Relaxed structures: P63/mmc MoTe2(0001) on P-3m1 CaZn2P2(0001)

4 cells of MoTe2(0001) on 3 of CaZn2P2(0001), with [2-1-10] along [1-100]; the film is strained by −2.2% and −2.2% in the plane and +1.8% along its normal. The learned potential PET-MAD placed the film on the substrate, for up to three pairs of terminations. DFT then relaxed up to 6 Å on each side of the interface, with the rest of the substrate held and the rest of the film rigid, and the same atoms of each slab alone.

The strained slab of P63/mmc MoTe2(0001) alone (16 Mo and 32 Te atoms), relaxed in r2SCAN+rVV10:
48
Lattice="0 6.9347 0 -6.0056 -3.4673 0 0 0 38.4" pbc="T T F"
Te -5.739 -1.986 6.6
Te -2.735 -0.253 6.599
Te -5.738 1.481 6.6
Te -2.735 3.215 6.599
Mo -4.74 -0.253 8.416
Mo -1.737 1.481 8.417
Mo -4.739 3.214 8.417
Mo -1.738 4.948 8.417
Te -5.737 -1.986 10.239
Te -2.736 -0.253 10.239
Te -5.739 1.48 10.241
Te -2.734 3.214 10.241
Te -4.741 -0.244 13.758
Te -1.738 1.49 13.758
Te -4.741 3.224 13.758
Te -1.738 4.957 13.758
Mo -5.74 -1.978 15.582
Mo -2.738 -0.245 15.582
Mo -5.74 1.489 15.582
Mo -2.738 3.223 15.582
Te -4.741 -0.245 17.409
Te -1.738 1.488 17.409
Te -4.741 3.222 17.409
Te -1.738 4.956 17.409
Te -5.742 -1.979 21.005
Te -2.739 -0.245 21.005
Te -5.742 1.488 21.005
Te -2.739 3.222 21.005
Mo -4.743 -0.245 22.829
Mo -1.74 1.489 22.829
Mo -4.743 3.222 22.829
Mo -1.74 4.956 22.829
Te -5.741 -1.979 24.653
Te -2.739 -0.245 24.653
Te -5.741 1.489 24.653
Te -2.739 3.222 24.653
Te -4.741 -0.24 28.16
Te -1.738 1.494 28.16
Te -4.741 3.227 28.16
Te -1.738 4.961 28.16
Mo -5.741 -1.973 29.983
Mo -2.738 -0.24 29.983
Mo -5.741 1.494 29.983
Mo -2.738 3.228 29.983
Te -4.739 -0.241 31.801
Te -1.736 1.492 31.801
Te -4.739 3.226 31.801
Te -1.736 4.96 31.801
